Relaxed structures from a DFT study of Mg substituting for Al at the Σ5 (210)[001] symmetric tilt grain boundary in L12 Al3Sc

They can include metastable forms and reference structures, such as a clean host or a free molecule. Learned potentials proposed many of the starting structures, and made any amorphous part.

A periodic cell (Al80MgSc27), relaxed in r2SCAN:
108
Lattice="12.2598 0 0 0 12.2598 0 0 0 12.2598" pbc="T T T"
Al 6.127 2.043 0.009
Sc 4.087 4.088 0.004
Sc 8.166 4.088 0.004
Al 2.045 6.135 0.004
Al 6.126 6.128 0.007
Al 10.208 6.135 0.003
Sc 4.087 8.172 0.005
Sc 8.167 8.173 0.004
Sc 12.257 8.173 0.007
Al 2.045 10.21 0.004
Al 6.127 10.217 0.007
Al 10.208 10.21 0.003
Sc 4.087 12.257 0.003
Sc 8.166 12.257 0.003
Al 6.127 0.002 2.049
Al 4.087 2.043 2.049
Al 8.166 2.042 2.049
Mg 12.257 2.042 2.049
Al 2.045 4.106 2.049
Al 6.127 4.084 2.049
Al 10.21 4.106 2.049
Al 4.083 6.13 2.049
Al 8.17 6.13 2.049
Al 12.257 6.125 2.049
Al 2.043 8.172 2.05
Al 6.127 8.172 2.049
Al 10.211 8.173 2.049
Al 4.083 10.215 2.049
Al 8.171 10.215 2.049
Al 12.257 10.22 2.049
Al 2.044 12.24 2.05
Al 10.209 12.24 2.049
Al 2.045 2.042 4.112
Al 6.127 2.042 4.09
Al 10.209 2.043 4.113
Sc 4.088 4.088 4.095
Sc 8.166 4.088 4.095
Sc 12.256 4.121 4.128
Al 2.045 6.135 4.095
Al 6.127 6.128 4.092
Al 10.208 6.135 4.095
Sc 4.086 8.172 4.094
Sc 8.167 8.172 4.093
Sc 12.257 8.172 4.091
Al 2.046 10.21 4.095
Al 6.127 10.217 4.092
Al 10.208 10.21 4.095
Sc 12.257 12.224 4.128
Sc 4.087 12.257 4.095
Sc 8.166 12.257 4.095
Al 6.127 -0.001 6.135
Al 4.083 2.042 6.137
Al 8.171 2.042 6.137
Al 12.256 2.042 6.132
Al 2.045 4.088 6.142
Al 6.127 4.085 6.135
Al 10.209 4.088 6.142
Al 4.085 6.13 6.137
Al 8.168 6.13 6.137
Al 12.257 6.138 6.145
Al 2.042 8.172 6.139
Al 6.127 8.173 6.136
Al 10.211 8.173 6.138
Al 4.085 10.215 6.137
Al 8.168 10.215 6.137
Al 12.257 10.207 6.145
Al 2.045 12.257 6.142
Al 10.208 12.256 6.142
Sc 12.257 0 8.179
Al 2.043 2.043 8.179
Al 6.127 2.043 8.179
Al 10.21 2.042 8.18
Sc 4.087 4.087 8.179
Sc 8.167 4.087 8.179
Sc 12.256 4.085 8.179
Al 2.043 6.132 8.179
Al 6.127 6.13 8.179
Al 10.211 6.131 8.179
Sc 4.088 8.173 8.179
Sc 8.165 8.172 8.179
Sc 12.257 8.172 8.179
Al 2.043 10.214 8.179
Al 6.127 10.215 8.179
Al 10.211 10.213 8.179
Sc 4.086 12.258 8.179
Sc 8.167 12.258 8.179
Al 6.127 0 10.223
Al 4.083 2.043 10.222
Al 8.171 2.043 10.221
Al 12.257 2.043 10.226
Al 2.045 4.089 10.216
Al 6.127 4.086 10.223
Al 10.208 4.088 10.217
Al 4.085 6.13 10.221
Al 8.169 6.13 10.222
Al 12.257 6.138 10.213
Al 2.042 8.172 10.22
Al 6.126 8.172 10.222
Al 10.211 8.173 10.22
Al 4.085 10.215 10.221
Al 8.169 10.215 10.221
Al 12.257 10.207 10.213
Al 2.045 12.257 10.216
Al 10.208 12.257 10.216
Al 2.045 2.042 12.245
Al 10.209 2.043 12.246
Sc 12.257 4.121 12.231
Sc 12.257 12.224 12.23

A periodic cell (Al125MgSc42), relaxed in r2SCAN with the first 24 atoms held:
168
Lattice="12.2598 0 0 0 9.1379 0 0 0 26.415" pbc="T T T"
Al 2.043 1.541 0.216
Al 6.13 1.541 0.216
Al 10.217 1.541 0.216
Sc 0 8.482 0.871
Sc 4.087 8.482 0.871
Sc 8.173 8.482 0.871
Al 2.043 4.019 1.262
Al 6.13 4.019 1.262
Al 10.217 4.019 1.262
Al 0 2.273 1.929
Al 4.087 2.273 1.929
Al 8.173 2.273 1.929
Al 0 6.841 24.487
Al 4.087 6.841 24.487
Al 8.173 6.841 24.487
Al 2.043 8.588 25.153
Al 6.13 8.588 25.153
Al 10.217 8.588 25.153
Sc 0 3.913 25.544
Sc 4.087 3.913 25.544
Sc 8.173 3.913 25.544
Al 2.043 6.11 26.199
Al 6.13 6.11 26.199
Al 10.217 6.11 26.199
Al 2.045 6.928 2.253
Al 6.132 6.928 2.252
Al 10.218 6.929 2.252
Al 2.043 0.466 2.859
Al 6.13 0.466 2.857
Al 10.217 0.466 2.857
Sc 0 5.032 2.967
Sc 4.088 5.032 2.967
Sc 8.174 5.034 2.966
Al 0 7.801 3.826
Al 4.086 7.801 3.827
Al 8.173 7.801 3.825
Al 2.041 3.207 3.88
Al 6.129 3.207 3.88
Al 10.214 3.207 3.88
Sc 4.086 1.395 4.741
Sc 8.172 1.394 4.739
Sc 12.258 1.395 4.741
Al 2.043 5.932 4.81
Al 6.13 5.934 4.808
Al 10.216 5.934 4.808
Al 2.042 8.697 5.646
Al 6.13 8.696 5.645
Al 10.214 8.696 5.644
Al 4.086 4.121 5.699
Al 8.172 4.12 5.701
Al 12.256 4.121 5.699
Al 2.042 2.299 6.601
Al 6.136 2.292 6.593
Al 10.208 2.292 6.593
Sc 4.087 6.866 6.601
Sc 8.173 6.864 6.597
Sc 12.258 6.866 6.6
Al 4.088 0.471 7.492
Al 8.173 0.472 7.491
Al 12.257 0.471 7.492
Al 2.043 5.025 7.549
Al 6.135 5.036 7.551
Al 10.211 5.036 7.55
Sc 4.118 3.185 8.434
Sc 12.227 3.185 8.434
Al 2.042 7.799 8.391
Al 6.132 7.794 8.388
Al 10.212 7.794 8.388
Sc 8.173 3.199 8.464
Al 2.043 1.378 9.301
Al 6.135 1.385 9.32
Al 10.211 1.384 9.32
Al 4.096 5.934 9.387
Al 8.172 5.931 9.376
Al 12.249 5.934 9.387
Sc 4.095 8.703 10.222
Sc 8.172 8.703 10.223
Sc 12.249 8.702 10.222
Mg 2.041 4.101 10.385
Al 6.116 4.128 10.351
Al 10.227 4.129 10.351
Al 2.04 6.838 10.975
Al 6.135 6.812 10.951
Al 10.205 6.812 10.951
Al 4.107 2.296 11.3
Al 8.171 2.315 11.281
Al 12.235 2.296 11.299
Al 2.042 0.55 11.934
Al 6.137 0.566 11.944
Al 10.207 0.566 11.944
Sc 8.173 5.243 12.338
Sc 4.128 5.298 12.395
Sc 12.217 5.299 12.396
Al 2.038 3.021 13.038
Al 6.14 3.041 13.003
Al 10.198 3.041 13.002
Al 6.136 7.607 13.43
Al 10.21 7.607 13.429
Al 2.043 7.621 13.455
Sc 4.088 0.664 14.083
Sc 8.172 0.673 14.082
Sc 12.257 0.664 14.083
Al 2.043 5.145 14.478
Al 6.142 5.131 14.491
Al 10.204 5.131 14.49
Al 4.092 6.875 15.149
Al 8.172 6.877 15.15
Al 12.252 6.875 15.148
Al 2.043 2.212 15.483
Al 6.131 2.224 15.47
Al 10.215 2.224 15.47
Al 2.045 8.684 16.081
Al 6.134 8.686 16.076
Al 10.216 8.686 16.076
Sc 0.001 4.123 16.189
Sc 4.085 4.123 16.189
Sc 8.173 4.12 16.2
Al 8.173 1.35 17.043
Al 4.09 1.351 17.044
Al 12.256 1.351 17.044
Al 2.044 5.944 17.102
Al 6.132 5.945 17.105
Al 10.216 5.944 17.105
Al 2.043 3.219 18.028
Al 6.128 3.217 18.029
Al 10.218 3.217 18.029
Sc 4.088 7.758 17.96
Sc 8.173 7.759 17.965
Sc 12.258 7.758 17.96
Al 2.043 0.458 18.863
Al 6.13 0.458 18.863
Al 10.216 0.458 18.863
Al 0 5.03 18.922
Al 4.085 5.031 18.923
Al 8.172 5.031 18.925
Sc 0 2.288 19.817
Sc 4.085 2.288 19.817
Sc 8.173 2.288 19.817
Al 2.043 6.857 19.818
Al 6.129 6.859 19.82
Al 10.216 6.858 19.82
Al 0 8.684 20.714
Al 4.087 8.684 20.713
Al 8.173 8.684 20.715
Al 2.043 4.119 20.774
Al 6.129 4.119 20.774
Al 10.216 4.118 20.773
Al 2.043 1.359 21.607
Al 6.129 1.359 21.608
Al 10.216 1.36 21.608
Sc -0.001 5.957 21.675
Sc 4.086 5.957 21.675
Sc 8.172 5.957 21.675
Al 2.041 7.771 22.536
Al 6.128 7.771 22.536
Al 10.214 7.771 22.536
Al -0.001 3.226 22.591
Al 4.086 3.226 22.591
Al 8.173 3.226 22.591
Sc 0 0.458 23.444
Sc 4.086 0.458 23.444
Sc 8.173 0.459 23.445
Al 2.041 5.029 23.556
Al 6.127 5.029 23.556
Al 10.214 5.029 23.556
Al 2.042 2.357 24.164
Al 6.129 2.356 24.163
Al 10.216 2.357 24.163

A periodic cell (Al125MgSc42), relaxed in r2SCAN with the first 24 atoms held:
168
Lattice="12.2598 0 0 0 9.1379 0 0 0 26.415" pbc="T T T"
Al 2.043 1.541 0.216
Al 6.13 1.541 0.216
Al 10.217 1.541 0.216
Sc 0 8.482 0.871
Sc 4.087 8.482 0.871
Sc 8.173 8.482 0.871
Al 2.043 4.019 1.262
Al 6.13 4.019 1.262
Al 10.217 4.019 1.262
Al 0 2.273 1.929
Al 4.087 2.273 1.929
Al 8.173 2.273 1.929
Al 0 6.841 24.487
Al 4.087 6.841 24.487
Al 8.173 6.841 24.487
Al 2.043 8.588 25.153
Al 6.13 8.588 25.153
Al 10.217 8.588 25.153
Sc 0 3.913 25.544
Sc 4.087 3.913 25.544
Sc 8.173 3.913 25.544
Al 2.043 6.11 26.199
Al 6.13 6.11 26.199
Al 10.217 6.11 26.199
Al 2.045 6.929 2.253
Al 6.132 6.929 2.252
Al 10.218 6.929 2.253
Al 2.044 0.467 2.859
Al 6.131 0.467 2.859
Al 10.217 0.467 2.858
Sc 0.001 5.033 2.968
Sc 4.087 5.033 2.968
Sc 8.174 5.033 2.967
Al 0 7.802 3.826
Al 4.086 7.802 3.826
Al 8.173 7.802 3.824
Al 2.041 3.208 3.88
Al 6.128 3.208 3.88
Al 10.214 3.208 3.88
Sc 4.086 1.396 4.74
Sc 8.172 1.396 4.741
Sc 12.258 1.396 4.74
Al 2.043 5.935 4.808
Al 6.13 5.935 4.808
Al 10.216 5.935 4.808
Al 2.042 8.698 5.645
Al 6.128 8.698 5.643
Al 10.216 8.698 5.643
Al 4.086 4.122 5.701
Al 8.172 4.123 5.702
Al 12.257 4.122 5.701
Al 2.042 2.297 6.596
Al 6.129 2.299 6.598
Al 10.216 2.299 6.598
Sc 4.087 6.865 6.599
Sc 8.172 6.868 6.596
Sc 12.258 6.865 6.599
Al 0 0.474 7.49
Al 4.086 0.474 7.49
Al 8.173 0.476 7.49
Al 2.043 5.035 7.553
Al 6.131 5.035 7.552
Al 10.214 5.035 7.552
Sc -0.001 3.2 8.447
Sc 4.086 3.2 8.447
Al 2.042 7.799 8.385
Al 6.131 7.8 8.383
Al 10.213 7.8 8.383
Sc 8.173 3.199 8.457
Al 2.043 1.386 9.309
Al 6.129 1.393 9.32
Al 10.217 1.393 9.32
Al 4.087 5.931 9.376
Al 8.172 5.93 9.37
Al 12.257 5.931 9.376
Sc 4.089 8.694 10.215
Sc 8.171 8.707 10.216
Sc 12.255 8.694 10.215
Al 2.041 4.136 10.347
Al 6.129 4.129 10.34
Al 10.213 4.129 10.34
Al 6.139 6.815 10.943
Al 10.202 6.815 10.943
Al 2.04 6.818 10.951
Al 4.102 2.303 11.25
Al 8.171 2.316 11.286
Al 12.24 2.303 11.251
Al 2.042 0.553 11.934
Al 6.134 0.562 11.936
Al 10.211 0.562 11.935
Sc 8.173 5.233 12.336
Sc 4.116 5.318 12.341
Sc 12.229 5.319 12.34
Al 6.085 3.044 12.988
Al 10.252 3.043 12.987
Mg 2.041 3.054 13.031
Al 2.042 7.625 13.431
Al 6.139 7.605 13.422
Al 10.207 7.605 13.422
Sc 4.099 0.631 14.093
Sc 12.245 0.632 14.093
Sc 8.172 0.671 14.074
Al 6.137 5.13 14.477
Al 10.209 5.13 14.477
Al 2.044 5.209 14.491
Al 4.095 6.881 15.146
Al 8.171 6.868 15.141
Al 12.248 6.881 15.146
Al 2.043 2.166 15.519
Al 6.129 2.22 15.461
Al 10.217 2.219 15.461
Al 2.045 8.664 16.091
Al 6.136 8.683 16.075
Al 10.213 8.683 16.076
Sc 0.013 4.112 16.167
Sc 4.073 4.112 16.167
Sc 8.173 4.117 16.192
Al 8.173 1.349 17.038
Al 4.096 1.345 17.053
Al 12.249 1.344 17.052
Al 2.044 5.945 17.1
Al 6.128 5.938 17.095
Al 10.22 5.938 17.095
Al 2.043 3.208 18.027
Al 6.125 3.213 18.021
Al 10.22 3.212 18.021
Sc 4.092 7.754 17.965
Sc 8.173 7.754 17.959
Sc 12.254 7.754 17.965
Al 2.043 0.456 18.863
Al 6.131 0.456 18.863
Al 10.215 0.456 18.863
Al 0.001 5.025 18.913
Al 4.083 5.025 18.914
Al 8.172 5.027 18.919
Sc 4.088 2.286 19.822
Sc 8.172 2.287 19.814
Sc 12.258 2.285 19.822
Al 2.042 6.855 19.82
Al 6.13 6.854 19.816
Al 10.215 6.853 19.816
Al 0 8.681 20.715
Al 4.086 8.681 20.715
Al 8.173 8.682 20.712
Al 2.042 4.115 20.773
Al 6.13 4.116 20.77
Al 10.215 4.115 20.77
Al 2.042 1.357 21.608
Al 6.13 1.358 21.608
Al 10.214 1.358 21.608
Sc -0.001 5.953 21.672
Sc 4.085 5.953 21.672
Sc 8.172 5.954 21.672
Al 2.041 7.769 22.537
Al 6.128 7.769 22.535
Al 10.215 7.769 22.535
Al 4.087 3.225 22.591
Al 8.172 3.225 22.589
Al 12.258 3.225 22.591
Sc -0.001 0.458 23.445
Sc 4.087 0.458 23.445
Sc 8.173 0.456 23.443
Al 2.041 5.028 23.556
Al 6.127 5.028 23.555
Al 10.213 5.028 23.555
Al 2.042 2.357 24.163
Al 6.129 2.356 24.163
Al 10.214 2.356 24.163

A periodic cell (Al125MgSc42), relaxed in r2SCAN with the first 24 atoms held:
168
Lattice="12.2598 0 0 0 9.1379 0 0 0 26.415" pbc="T T T"
Al 2.043 1.541 0.216
Al 6.13 1.541 0.216
Al 10.217 1.541 0.216
Sc 0 8.482 0.871
Sc 4.087 8.482 0.871
Sc 8.173 8.482 0.871
Al 2.043 4.019 1.262
Al 6.13 4.019 1.262
Al 10.217 4.019 1.262
Al 0 2.273 1.929
Al 4.087 2.273 1.929
Al 8.173 2.273 1.929
Al 0 6.841 24.487
Al 4.087 6.841 24.487
Al 8.173 6.841 24.487
Al 2.043 8.588 25.153
Al 6.13 8.588 25.153
Al 10.217 8.588 25.153
Sc 0 3.913 25.544
Sc 4.087 3.913 25.544
Sc 8.173 3.913 25.544
Al 2.043 6.11 26.199
Al 6.13 6.11 26.199
Al 10.217 6.11 26.199
Al 2.045 6.929 2.254
Al 6.132 6.928 2.253
Al 10.218 6.929 2.253
Al 2.043 0.467 2.86
Al 6.131 0.467 2.86
Al 10.217 0.467 2.86
Sc 0 5.034 2.967
Sc 4.088 5.033 2.968
Sc 8.173 5.033 2.968
Al 0 7.802 3.827
Al 4.086 7.801 3.827
Al 8.174 7.801 3.827
Al 2.042 3.207 3.88
Al 6.128 3.207 3.882
Al 10.214 3.207 3.879
Sc 4.085 1.394 4.743
Sc 8.172 1.394 4.743
Sc 12.259 1.395 4.744
Al 2.043 5.936 4.809
Al 6.13 5.935 4.81
Al 10.216 5.936 4.809
Al 2.042 8.695 5.647
Al 6.129 8.696 5.647
Al 10.216 8.695 5.646
Al 4.087 4.121 5.703
Al 8.17 4.121 5.703
Al 12.258 4.123 5.693
Al 2.046 2.295 6.598
Al 6.129 2.297 6.6
Al 10.212 2.295 6.598
Sc -0.001 6.866 6.607
Sc 4.086 6.865 6.602
Sc 8.172 6.865 6.602
Al -0.001 0.473 7.503
Al 4.086 0.472 7.498
Al 8.173 0.472 7.498
Al 2.048 5.034 7.552
Al 6.13 5.032 7.553
Al 10.212 5.035 7.552
Sc -0.001 3.21 8.412
Al 2.045 7.796 8.393
Al 6.128 7.796 8.389
Al 10.212 7.795 8.393
Sc 4.093 3.195 8.456
Sc 8.166 3.195 8.456
Al 2.04 1.383 9.32
Al 6.13 1.384 9.322
Al 10.219 1.383 9.32
Al 4.088 5.925 9.377
Al 8.17 5.925 9.377
Al 12.259 5.909 9.387
Sc 4.094 8.696 10.23
Sc 8.162 8.696 10.23
Sc 12.258 8.658 10.234
Al 2.056 4.136 10.341
Al 6.128 4.119 10.349
Al 10.2 4.136 10.341
Al 6.127 6.798 10.948
Al 2.055 6.803 10.952
Al 10.199 6.802 10.952
Al 4.094 2.309 11.279
Al 8.161 2.309 11.278
Mg 12.258 2.339 11.282
Al 6.129 0.571 11.945
Al 2.054 0.558 11.951
Al 10.203 0.558 11.951
Sc 4.104 5.25 12.345
Sc 8.155 5.248 12.345
Sc 0 5.324 12.381
Al 6.125 3.039 12.995
Al 2.094 3.053 13.026
Al 10.158 3.052 13.026
Al 2.057 7.61 13.428
Al 6.13 7.606 13.42
Al 10.202 7.61 13.427
Sc 12.259 0.647 14.091
Sc 4.095 0.663 14.086
Sc 8.163 0.664 14.086
Al 6.13 5.131 14.478
Al 2.051 5.152 14.48
Al 10.209 5.152 14.48
Al 4.092 6.874 15.143
Al 8.165 6.873 15.143
Al 12.258 6.875 15.141
Al 2.045 2.206 15.477
Al 6.13 2.221 15.467
Al 10.215 2.205 15.477
Al 2.05 8.679 16.076
Al 6.131 8.685 16.076
Al 10.213 8.68 16.076
Sc 0 4.117 16.178
Sc 4.083 4.115 16.179
Sc 8.176 4.114 16.179
Al 0 1.347 17.041
Al 4.089 1.348 17.044
Al 8.171 1.348 17.044
Al 2.046 5.94 17.098
Al 6.131 5.94 17.096
Al 10.216 5.939 17.098
Al 2.043 3.214 18.022
Al 6.13 3.215 18.023
Al 10.216 3.214 18.022
Sc 0 7.755 17.954
Sc 4.089 7.755 17.959
Sc 8.171 7.755 17.959
Al 2.044 0.455 18.86
Al 6.13 0.456 18.861
Al 10.216 0.456 18.859
Al 4.085 5.027 18.916
Al 8.173 5.027 18.916
Al 12.259 5.028 18.916
Sc -0.001 2.286 19.814
Sc 4.086 2.286 19.816
Sc 8.173 2.286 19.816
Al 2.043 6.856 19.815
Al 6.129 6.854 19.816
Al 10.216 6.855 19.815
Al 0 8.683 20.71
Al 4.087 8.682 20.711
Al 8.173 8.682 20.712
Al 2.042 4.117 20.77
Al 6.129 4.117 20.77
Al 10.216 4.117 20.77
Al 2.042 1.358 21.605
Al 6.129 1.358 21.606
Al 10.216 1.358 21.605
Sc -0.001 5.955 21.672
Sc 4.086 5.955 21.671
Sc 8.172 5.955 21.672
Al 2.042 7.769 22.534
Al 6.128 7.769 22.534
Al 10.214 7.769 22.535
Al -0.001 3.225 22.589
Al 4.086 3.225 22.589
Al 8.172 3.225 22.589
Sc -0.001 0.457 23.442
Sc 4.086 0.457 23.443
Sc 8.173 0.457 23.443
Al 2.04 5.028 23.555
Al 6.127 5.029 23.555
Al 10.213 5.028 23.555
Al 2.042 2.356 24.162
Al 6.129 2.356 24.162
Al 10.216 2.356 24.162

A periodic cell (Al125MgSc42), relaxed in r2SCAN with the first 24 atoms held:
168
Lattice="12.2598 0 0 0 9.1379 0 0 0 26.415" pbc="T T T"
Al 2.043 1.541 0.216
Al 6.13 1.541 0.216
Al 10.217 1.541 0.216
Sc 0 8.482 0.871
Sc 4.087 8.482 0.871
Sc 8.173 8.482 0.871
Al 2.043 4.019 1.262
Al 6.13 4.019 1.262
Al 10.217 4.019 1.262
Al 0 2.273 1.929
Al 4.087 2.273 1.929
Al 8.173 2.273 1.929
Al 0 6.841 24.487
Al 4.087 6.841 24.487
Al 8.173 6.841 24.487
Al 2.043 8.588 25.153
Al 6.13 8.588 25.153
Al 10.217 8.588 25.153
Sc 0 3.913 25.544
Sc 4.087 3.913 25.544
Sc 8.173 3.913 25.544
Al 2.043 6.11 26.199
Al 6.13 6.11 26.199
Al 10.217 6.11 26.199
Al 2.045 6.927 2.255
Al 6.131 6.928 2.254
Al 10.219 6.928 2.253
Al 2.044 0.463 2.861
Al 6.13 0.466 2.861
Al 10.217 0.466 2.861
Sc -0.001 5.031 2.969
Sc 4.088 5.031 2.968
Sc 8.174 5.032 2.967
Al 0.001 7.798 3.828
Al 4.085 7.799 3.828
Al 8.173 7.8 3.827
Al 2.042 3.206 3.883
Al 6.129 3.205 3.882
Al 10.214 3.205 3.882
Sc 4.087 1.392 4.743
Sc 8.172 1.392 4.744
Sc 12.257 1.391 4.742
Al 2.043 5.931 4.81
Al 6.13 5.933 4.81
Al 10.216 5.934 4.81
Al 2.042 8.69 5.649
Al 4.088 4.119 5.701
Al 8.172 4.119 5.704
Al 12.256 4.119 5.701
Al 6.129 8.695 5.654
Al 10.215 8.695 5.654
Al 2.042 2.303 6.597
Al 6.134 2.291 6.6
Al 10.21 2.29 6.6
Sc -0.001 6.856 6.604
Sc 4.086 6.856 6.604
Sc 8.173 6.862 6.599
Al 4.102 0.463 7.506
Al 8.173 0.464 7.504
Al 12.244 0.463 7.506
Al 2.043 5.02 7.564
Al 6.14 5.036 7.552
Al 10.206 5.037 7.552
Sc 4.124 3.221 8.447
Sc 12.221 3.221 8.447
Al 2.042 7.777 8.408
Al 6.135 7.786 8.399
Al 10.208 7.786 8.399
Sc 8.173 3.185 8.463
Mg 2.043 1.392 9.336
Al 6.123 1.376 9.329
Al 10.224 1.375 9.329
Al 4.09 5.922 9.383
Al 8.172 5.92 9.375
Al 12.254 5.922 9.383
Sc 8.171 8.694 10.245
Al 2.041 4.133 10.347
Sc 4.123 8.654 10.276
Sc 12.22 8.655 10.276
Al 6.135 4.113 10.352
Al 10.208 4.114 10.352
Al 2.04 6.797 10.953
Al 6.143 6.775 10.956
Al 10.198 6.775 10.956
Al 4.091 2.309 11.291
Al 8.171 2.314 11.288
Al 12.252 2.309 11.291
Al 2.043 0.558 11.971
Al 6.141 0.583 11.959
Al 10.204 0.582 11.959
Sc 4.088 5.244 12.341
Sc 8.172 5.23 12.344
Sc 12.257 5.244 12.342
Al 2.039 3.044 13.006
Al 6.126 3.047 13.003
Al 10.212 3.047 13.003
Al 2.043 7.608 13.429
Al 6.125 7.616 13.416
Al 10.222 7.616 13.416
Sc 4.089 0.672 14.095
Sc 8.173 0.673 14.09
Sc 12.256 0.673 14.095
Al 2.043 5.143 14.473
Al 6.129 5.143 14.473
Al 10.217 5.143 14.473
Al 4.086 6.879 15.139
Al 8.172 6.881 15.132
Al 12.257 6.879 15.139
Al 2.043 2.222 15.474
Al 6.13 2.227 15.47
Al 10.216 2.226 15.47
Al 2.045 8.691 16.078
Al 6.132 8.69 16.072
Al 10.218 8.69 16.073
Sc 0 4.123 16.181
Sc 4.086 4.124 16.182
Sc 8.173 4.127 16.181
Al -0.001 1.356 17.044
Al 4.087 1.356 17.044
Al 8.173 1.357 17.041
Al 2.044 5.949 17.094
Al 6.131 5.949 17.094
Al 10.217 5.949 17.094
Al 2.043 3.221 18.022
Al 6.13 3.223 18.023
Al 10.216 3.223 18.023
Sc -0.001 7.762 17.957
Sc 4.087 7.762 17.956
Sc 8.173 7.763 17.954
Al 2.043 0.462 18.86
Al 6.13 0.463 18.859
Al 10.216 0.462 18.859
Al -0.001 5.035 18.916
Al 4.085 5.035 18.916
Al 8.172 5.035 18.916
Sc -0.001 2.293 19.815
Sc 4.086 2.293 19.815
Sc 8.173 2.293 19.814
Al 2.043 6.862 19.815
Al 6.13 6.862 19.813
Al 10.216 6.861 19.813
Al 0 8.687 20.711
Al 4.087 8.687 20.711
Al 8.173 8.688 20.71
Al 2.042 4.122 20.77
Al 6.129 4.122 20.769
Al 10.215 4.122 20.769
Al 2.043 1.363 21.605
Al 6.129 1.363 21.605
Al 10.216 1.363 21.605
Sc -0.001 5.96 21.672
Sc 4.086 5.96 21.672
Sc 8.172 5.96 21.671
Al 2.041 7.773 22.534
Al 6.128 7.774 22.534
Al 10.214 7.773 22.534
Al -0.001 3.228 22.589
Al 4.086 3.228 22.589
Al 8.172 3.228 22.588
Sc -0.001 0.46 23.443
Sc 4.086 0.46 23.443
Sc 8.173 0.46 23.444
Al 2.041 5.031 23.554
Al 6.127 5.031 23.554
Al 10.213 5.031 23.554
Al 2.042 2.358 24.162
Al 6.129 2.358 24.162
Al 10.215 2.358 24.162
